Relaxed surfaces of NbMo3O8 (P1)

Miller indices refer to the conventional cell with roughly a = 5.7 Å, b = 4.9 Å, c = 5.6 Å, alpha = 90.0°, beta = 121.0°, gamma = 90.0°. A slab's termination, or an adsorbate's site, needn't be the most stable one. Unless it was free, the lattice is the bulk crystal's, which may come from another functional.

A (01-1) slab (18 Mo, 6 Nb and 48 O atoms), relaxed in RPBE with the first 42 atoms held:
72
Lattice="5.7297 0 0 0.1721 13.925 0 0 0 24.8781" pbc="T T F"
O 1.38 6.75 6.177
O 4.331 13.713 6.177
O 1.332 0.12 6.479
O 4.283 7.082 6.479
O 2.871 2.169 7.546
Mo 2.713 6.868 7.515
O 5.822 9.132 7.546
Mo 5.664 13.83 7.515
O 5.627 1.997 7.559
O 2.822 4.859 7.551
O 2.849 8.959 7.559
O 5.773 11.822 7.551
Mo 2.9 0.208 7.666
O 5.706 5.062 7.68
Mo 0.121 7.17 7.666
O 2.927 12.025 7.68
Mo 1.25 3.505 7.766
Mo 4.201 10.467 7.766
Nb 4.426 3.547 7.962
Nb 1.647 10.509 7.962
O 1.397 0.021 9.123
O 4.291 0.016 9.13
O 1.512 6.978 9.13
O 4.348 6.984 9.123
O 1.446 3.451 9.627
O 4.396 10.413 9.627
O 4.351 3.473 9.845
O 1.572 10.436 9.845
Mo 4.284 6.928 11.096
Mo 1.505 13.89 11.096
O 2.831 1.408 11.191
O 0.055 1.543 11.216
Mo 2.729 3.406 11.197
Mo 0.231 3.554 11.223
O 2.92 5.412 11.161
O 0.105 5.542 11.179
O 5.782 8.37 11.191
O 3.006 8.506 11.216
Mo 5.68 10.368 11.197
Mo 3.182 10.517 11.223
O 5.871 12.374 11.161
O 3.056 12.505 11.179
Nb 4.445 0.031 11.339
Nb 1.666 6.993 11.339
O 4.306 3.475 12.595
O 1.528 10.437 12.595
O 1.517 3.51 12.782
O 4.468 10.473 12.782
O 4.383 6.921 13.237
O 1.605 13.884 13.237
O 1.563 6.943 13.309
O 4.514 13.906 13.309
Mo 4.267 3.428 14.463
Mo 1.489 10.391 14.463
O 2.96 1.902 14.726
Nb 1.714 3.464 14.666
O 0.182 8.865 14.726
Nb 4.665 10.427 14.666
O 0.097 2.105 14.834
Mo 5.754 6.788 14.77
O 3.048 9.067 14.834
Mo 2.975 13.75 14.77
Mo 0.227 0.087 14.866
O 5.769 4.794 14.854
O 3.063 4.972 14.851
Mo 3.178 7.049 14.866
O 2.99 11.756 14.854
O 0.284 11.935 14.851
O 1.604 6.817 15.939
O 4.555 13.78 15.939
O 1.549 0.208 16.24
O 4.5 7.17 16.24

A (01-1) slab (18 Mo, 6 Nb and 48 O atoms), relaxed in RPBE with the first 44 atoms held:
72
Lattice="5.7297 0 0 0.1721 13.925 0 0 0 24.8781" pbc="T T F"
O 1.542 0.193 6.132
O 4.493 7.156 6.132
O 1.598 6.821 6.437
O 4.548 13.783 6.437
Mo 0.223 0.087 7.512
O 0.094 2.103 7.548
O 5.764 4.792 7.529
O 3.052 4.972 7.538
Mo 3.174 7.049 7.512
O 3.045 9.066 7.548
O 2.985 11.755 7.529
O 0.274 11.935 7.538
Mo 5.746 6.788 7.603
Mo 2.967 13.751 7.603
O 2.95 1.903 7.655
Nb 1.704 3.465 7.731
O 0.171 8.865 7.655
Nb 4.655 10.427 7.731
Mo 4.26 3.427 7.914
Mo 1.481 10.389 7.914
O 1.563 6.943 9.066
O 4.382 6.921 9.141
O 1.603 13.884 9.141
O 4.514 13.905 9.066
O 1.498 3.504 9.627
O 4.449 10.467 9.627
O 4.319 3.47 9.781
O 1.54 10.432 9.781
Nb 4.452 0.032 11.027
Nb 1.673 6.994 11.027
O 2.831 1.408 11.187
O 0.055 1.543 11.162
Mo 2.729 3.406 11.181
Mo 0.231 3.554 11.155
O 2.92 5.412 11.217
O 0.105 5.542 11.2
O 5.782 8.37 11.187
O 3.006 8.506 11.162
Mo 5.68 10.368 11.181
Mo 3.182 10.517 11.155
O 5.871 12.374 11.217
O 3.056 12.505 11.2
Mo 4.284 6.928 11.282
Mo 1.505 13.89 11.282
O 4.363 3.471 12.529
O 1.584 10.433 12.529
O 1.431 3.462 12.752
O 4.382 10.425 12.752
O 4.29 0.017 13.248
O 1.511 6.979 13.248
O 1.396 0.022 13.254
O 4.347 6.984 13.254
Nb 4.424 3.549 14.414
Nb 1.645 10.512 14.414
Mo 1.245 3.508 14.614
Mo 4.196 10.47 14.614
Mo 2.898 0.21 14.711
O 5.702 5.066 14.699
Mo 0.119 7.172 14.711
O 2.923 12.028 14.699
O 5.624 1.998 14.818
O 2.867 2.171 14.828
O 2.819 4.862 14.825
O 2.846 8.961 14.818
O 5.818 9.134 14.828
O 5.77 11.824 14.825
Mo 2.711 6.869 14.863
Mo 5.662 13.832 14.863
O 1.329 0.126 15.898
O 4.28 7.088 15.898
O 1.377 6.752 16.2
O 4.328 13.714 16.2

A (01-1) slab with H added as an adsorbate (1 H, 36 Mo, 12 Nb and 96 O atoms), relaxed in RPBE with the first 84 atoms held:
145
Lattice="11.4594 0 0 0.1721 13.925 0 0 0 24.8781" pbc="T T F"
O 1.38 6.75 6.177
O 7.11 6.75 6.177
O 4.331 13.713 6.177
O 10.06 13.713 6.177
O 1.332 0.12 6.479
O 7.062 0.12 6.479
O 4.283 7.082 6.479
O 10.012 7.082 6.479
O 2.871 2.169 7.546
O 8.601 2.169 7.546
Mo 2.713 6.868 7.515
Mo 8.443 6.868 7.515
O 5.822 9.132 7.546
O 11.552 9.132 7.546
Mo 5.664 13.83 7.515
Mo 11.394 13.83 7.515
O 5.627 1.997 7.559
O 11.357 1.997 7.559
O 2.822 4.859 7.551
O 8.551 4.859 7.551
O 2.849 8.959 7.559
O 8.578 8.959 7.559
O 5.773 11.822 7.551
O 11.502 11.822 7.551
Mo 2.9 0.208 7.666
Mo 8.63 0.208 7.666
O 5.706 5.062 7.68
O 11.436 5.062 7.68
Mo 0.121 7.17 7.666
Mo 5.851 7.17 7.666
O 2.927 12.025 7.68
O 8.657 12.025 7.68
Mo 1.25 3.505 7.766
Mo 6.98 3.505 7.766
Mo 4.201 10.467 7.766
Mo 9.931 10.467 7.766
Nb 4.426 3.547 7.962
Nb 10.156 3.547 7.962
Nb 1.647 10.509 7.962
Nb 7.377 10.509 7.962
O 1.397 0.021 9.123
O 4.291 0.016 9.13
O 7.127 0.021 9.123
O 10.021 0.016 9.13
O 1.512 6.978 9.13
O 4.348 6.984 9.123
O 7.242 6.978 9.13
O 10.078 6.984 9.123
O 1.446 3.451 9.627
O 7.175 3.451 9.627
O 4.396 10.413 9.627
O 10.126 10.413 9.627
O 4.351 3.473 9.845
O 10.081 3.473 9.845
O 1.572 10.436 9.845
O 7.302 10.436 9.845
Mo 4.284 6.928 11.096
Mo 10.014 6.928 11.096
Mo 1.505 13.89 11.096
Mo 7.235 13.89 11.096
O 2.831 1.408 11.191
O 8.561 1.408 11.191
O 0.055 1.543 11.216
O 5.785 1.543 11.216
Mo 2.729 3.406 11.197
Mo 8.459 3.406 11.197
Mo 0.231 3.554 11.223
Mo 5.96 3.554 11.223
O 2.92 5.412 11.161
O 8.649 5.412 11.161
O 0.105 5.542 11.179
O 5.835 5.542 11.179
O 5.782 8.37 11.191
O 11.512 8.37 11.191
O 3.006 8.506 11.216
O 8.736 8.506 11.216
Mo 5.68 10.368 11.197
Mo 11.409 10.368 11.197
Mo 3.182 10.517 11.223
Mo 8.911 10.517 11.223
O 5.871 12.374 11.161
O 11.6 12.374 11.161
O 3.056 12.505 11.179
O 8.786 12.505 11.179
Nb 4.445 0.031 11.304
Nb 10.173 0.028 11.283
Nb 7.393 6.993 11.337
Nb 1.664 6.991 11.389
O 4.298 3.488 12.6
O 10.039 3.467 12.603
O 1.521 10.429 12.599
O 7.261 10.444 12.618
O 1.519 3.54 12.774
O 7.249 3.478 12.787
O 4.463 10.465 12.778
O 10.2 10.479 12.775
O 1.614 13.882 13.133
O 4.414 6.936 13.177
O 10.114 6.927 13.193
O 7.014 0.011 13.284
O 1.593 6.948 13.347
O 7.313 6.969 13.314
O 4.499 13.923 13.291
O 10.211 13.909 13.379
Mo 4.269 3.473 14.47
Mo 10.015 3.454 14.472
Mo 1.5 10.401 14.476
Mo 7.24 10.44 14.48
O 2.928 1.952 14.721
Nb 1.694 3.521 14.663
Nb 7.427 3.484 14.666
O 0.17 8.866 14.737
Nb 4.638 10.465 14.657
Nb 10.39 10.453 14.66
Mo 2.894 13.846 14.719
Mo 0.338 0.067 14.797
Mo 5.842 0.103 14.818
O 0.123 2.119 14.816
O 5.783 4.82 14.819
O 3.051 5.036 14.825
O 8.776 4.989 14.815
Mo 5.727 6.878 14.795
Mo 11.365 6.874 14.794
Mo 3.257 7.033 14.811
Mo 8.872 7.047 14.824
O 5.91 8.925 14.762
O 8.786 9.105 14.845
O 2.987 11.774 14.815
O 0.285 11.967 14.818
O 5.97 11.958 14.84
O 8.729 1.939 14.891
O 5.795 2.162 14.885
O 11.494 4.835 14.873
O 3.061 9.081 14.86
O 8.789 11.793 14.89
Mo 9.063 13.829 15.028
O 4.552 13.913 15.894
O 7.302 0.025 16.003
O 7.313 6.905 15.977
O 1.57 6.903 16.123
O 10.354 13.841 16.231
O 1.572 0.036 16.275
O 4.495 7.004 16.299
O 10.16 7.04 16.295
H 1.537 7.063 17.079

A (01-1) slab with H added as an adsorbate (1 H, 36 Mo, 12 Nb and 96 O atoms), relaxed in RPBE with the first 84 atoms held:
145
Lattice="11.4594 0 0 0.1721 13.925 0 0 0 24.8781" pbc="T T F"
O 1.38 6.75 6.177
O 7.11 6.75 6.177
O 4.331 13.713 6.177
O 10.06 13.713 6.177
O 1.332 0.12 6.479
O 7.062 0.12 6.479
O 4.283 7.082 6.479
O 10.012 7.082 6.479
O 2.871 2.169 7.546
O 8.601 2.169 7.546
Mo 2.713 6.868 7.515
Mo 8.443 6.868 7.515
O 5.822 9.132 7.546
O 11.552 9.132 7.546
Mo 5.664 13.83 7.515
Mo 11.394 13.83 7.515
O 5.627 1.997 7.559
O 11.357 1.997 7.559
O 2.822 4.859 7.551
O 8.551 4.859 7.551
O 2.849 8.959 7.559
O 8.578 8.959 7.559
O 5.773 11.822 7.551
O 11.502 11.822 7.551
Mo 2.9 0.208 7.666
Mo 8.63 0.208 7.666
O 5.706 5.062 7.68
O 11.436 5.062 7.68
Mo 0.121 7.17 7.666
Mo 5.851 7.17 7.666
O 2.927 12.025 7.68
O 8.657 12.025 7.68
Mo 1.25 3.505 7.766
Mo 6.98 3.505 7.766
Mo 4.201 10.467 7.766
Mo 9.931 10.467 7.766
Nb 4.426 3.547 7.962
Nb 10.156 3.547 7.962
Nb 1.647 10.509 7.962
Nb 7.377 10.509 7.962
O 1.397 0.021 9.123
O 4.291 0.016 9.13
O 7.127 0.021 9.123
O 10.021 0.016 9.13
O 1.512 6.978 9.13
O 4.348 6.984 9.123
O 7.242 6.978 9.13
O 10.078 6.984 9.123
O 1.446 3.451 9.627
O 7.175 3.451 9.627
O 4.396 10.413 9.627
O 10.126 10.413 9.627
O 4.351 3.473 9.845
O 10.081 3.473 9.845
O 1.572 10.436 9.845
O 7.302 10.436 9.845
Mo 4.284 6.928 11.096
Mo 10.014 6.928 11.096
Mo 1.505 13.89 11.096
Mo 7.235 13.89 11.096
O 2.831 1.408 11.191
O 8.561 1.408 11.191
O 0.055 1.543 11.216
O 5.785 1.543 11.216
Mo 2.729 3.406 11.197
Mo 8.459 3.406 11.197
Mo 0.231 3.554 11.223
Mo 5.96 3.554 11.223
O 2.92 5.412 11.161
O 8.649 5.412 11.161
O 0.105 5.542 11.179
O 5.835 5.542 11.179
O 5.782 8.37 11.191
O 11.512 8.37 11.191
O 3.006 8.506 11.216
O 8.736 8.506 11.216
Mo 5.68 10.368 11.197
Mo 11.409 10.368 11.197
Mo 3.182 10.517 11.223
Mo 8.911 10.517 11.223
O 5.871 12.374 11.161
O 11.6 12.374 11.161
O 3.056 12.505 11.179
O 8.786 12.505 11.179
Nb 10.171 0.029 11.341
Nb 1.663 6.993 11.332
Nb 4.442 0.028 11.388
Nb 7.395 6.994 11.355
O 4.298 3.459 12.597
O 10.034 3.491 12.606
O 1.53 10.445 12.597
O 7.246 10.443 12.598
O 1.514 3.511 12.778
O 7.244 3.515 12.78
O 4.466 10.484 12.776
O 10.193 10.464 12.778
O 4.392 6.923 13.153
O 1.603 13.879 13.197
O 7.36 13.888 13.175
O 1.561 6.945 13.322
O 7.303 6.964 13.314
O 10.111 6.951 13.328
O 4.534 13.905 13.347
O 10.255 13.921 13.314
Mo 4.267 3.426 14.471
Mo 9.996 3.456 14.475
Mo 1.494 10.413 14.463
Mo 7.211 10.411 14.468
O 2.932 1.898 14.741
Nb 1.695 3.479 14.663
Nb 7.414 3.495 14.666
O 5.877 8.89 14.746
Nb 10.371 10.446 14.659
Nb 4.637 10.461 14.667
Mo 0.186 0.08 14.831
Mo 6.028 0.057 14.809
O 8.666 1.945 14.766
O 0.093 2.122 14.832
O 5.833 2.103 14.846
O 5.749 4.801 14.821
O 3.051 4.986 14.791
Mo 5.665 6.85 14.756
Mo 3.215 7.029 14.789
O 0.2 8.905 14.756
O 3.055 9.068 14.817
O 8.74 9.103 14.842
O 8.711 11.767 14.825
O 0.265 11.949 14.826
O 5.989 11.979 14.82
Mo 2.857 13.819 14.794
Mo 8.666 13.821 14.792
O 11.493 4.807 14.893
O 8.771 4.994 14.883
Mo 0.086 6.835 14.855
Mo 8.829 7.043 14.91
O 2.988 11.786 14.879
O 1.56 6.809 15.982
O 7.315 6.848 15.955
O 10.255 13.858 15.974
O 4.514 13.858 16.122
O 10.217 7.356 16.184
O 7.265 0.025 16.297
O 1.478 0.078 16.293
O 4.46 6.991 16.27
H 4.305 0.102 17.076

A (01-1) slab (36 Mo, 12 Nb and 96 O atoms), relaxed in RPBE with the first 84 atoms held:
144
Lattice="11.4594 0 0 0.1721 13.925 0 0 0 24.8781" pbc="T T F"
O 1.38 6.75 6.177
O 7.11 6.75 6.177
O 4.331 13.713 6.177
O 10.06 13.713 6.177
O 1.332 0.12 6.479
O 7.062 0.12 6.479
O 4.283 7.082 6.479
O 10.012 7.082 6.479
O 2.871 2.169 7.546
O 8.601 2.169 7.546
Mo 2.713 6.868 7.515
Mo 8.443 6.868 7.515
O 5.822 9.132 7.546
O 11.552 9.132 7.546
Mo 5.664 13.83 7.515
Mo 11.394 13.83 7.515
O 5.627 1.997 7.559
O 11.357 1.997 7.559
O 2.822 4.859 7.551
O 8.551 4.859 7.551
O 2.849 8.959 7.559
O 8.578 8.959 7.559
O 5.773 11.822 7.551
O 11.502 11.822 7.551
Mo 2.9 0.208 7.666
Mo 8.63 0.208 7.666
O 5.706 5.062 7.68
O 11.436 5.062 7.68
Mo 0.121 7.17 7.666
Mo 5.851 7.17 7.666
O 2.927 12.025 7.68
O 8.657 12.025 7.68
Mo 1.25 3.505 7.766
Mo 6.98 3.505 7.766
Mo 4.201 10.467 7.766
Mo 9.931 10.467 7.766
Nb 4.426 3.547 7.962
Nb 10.156 3.547 7.962
Nb 1.647 10.509 7.962
Nb 7.377 10.509 7.962
O 1.397 0.021 9.123
O 4.291 0.016 9.13
O 7.127 0.021 9.123
O 10.021 0.016 9.13
O 1.512 6.978 9.13
O 4.348 6.984 9.123
O 7.242 6.978 9.13
O 10.078 6.984 9.123
O 1.446 3.451 9.627
O 7.175 3.451 9.627
O 4.396 10.413 9.627
O 10.126 10.413 9.627
O 4.351 3.473 9.845
O 10.081 3.473 9.845
O 1.572 10.436 9.845
O 7.302 10.436 9.845
Mo 4.284 6.928 11.096
Mo 10.014 6.928 11.096
Mo 1.505 13.89 11.096
Mo 7.235 13.89 11.096
O 2.831 1.408 11.191
O 8.561 1.408 11.191
O 0.055 1.543 11.216
O 5.785 1.543 11.216
Mo 2.729 3.406 11.197
Mo 8.459 3.406 11.197
Mo 0.231 3.554 11.223
Mo 5.96 3.554 11.223
O 2.92 5.412 11.161
O 8.649 5.412 11.161
O 0.105 5.542 11.179
O 5.835 5.542 11.179
O 5.782 8.37 11.191
O 11.512 8.37 11.191
O 3.006 8.506 11.216
O 8.736 8.506 11.216
Mo 5.68 10.368 11.197
Mo 11.409 10.368 11.197
Mo 3.182 10.517 11.223
Mo 8.911 10.517 11.223
O 5.871 12.374 11.161
O 11.6 12.374 11.161
O 3.056 12.505 11.179
O 8.786 12.505 11.179
Nb 4.444 0.032 11.3
Nb 10.173 0.027 11.291
Nb 7.394 6.993 11.323
Nb 1.666 6.993 11.355
O 4.306 3.498 12.605
O 10.036 3.455 12.597
O 1.52 10.436 12.595
O 7.269 10.447 12.614
O 1.52 3.538 12.779
O 7.247 3.479 12.79
O 4.462 10.451 12.782
O 10.2 10.488 12.776
O 10.123 6.92 13.145
O 1.617 13.875 13.133
O 7.011 0.004 13.282
O 1.586 6.958 13.315
O 4.387 6.962 13.348
O 7.296 6.95 13.321
O 4.498 13.919 13.291
O 10.213 13.899 13.382
Mo 10.018 3.432 14.467
Mo 4.274 3.473 14.473
Mo 1.496 10.405 14.467
Mo 7.253 10.434 14.473
O 2.937 1.95 14.724
Nb 1.693 3.505 14.666
Nb 7.435 3.463 14.669
O 0.168 8.872 14.725
Nb 4.641 10.446 14.656
Nb 10.391 10.446 14.663
Mo 2.899 13.833 14.718
Mo 0.343 0.058 14.799
Mo 5.844 0.089 14.815
O 0.122 2.104 14.812
O 11.482 4.806 14.83
O 8.78 4.979 14.782
Mo 11.391 6.856 14.753
Mo 8.955 7.025 14.783
O 5.958 8.926 14.778
O 8.796 9.076 14.823
O 2.993 11.768 14.81
O 5.967 11.942 14.83
O 0.28 11.966 14.822
O 8.729 1.917 14.891
O 5.799 2.152 14.89
O 5.791 4.815 14.873
O 3.048 5.005 14.89
Mo 5.847 6.842 14.86
Mo 3.091 7.042 14.92
O 3.024 9.107 14.872
O 8.786 11.783 14.903
Mo 9.067 13.817 15.039
O 4.555 13.901 15.893
O 7.3 0.005 16.006
O 7.302 6.815 15.988
O 1.585 6.863 15.958
O 4.5 7.323 16.177
O 10.358 13.834 16.239
O 1.581 0.03 16.275
O 10.187 6.984 16.271
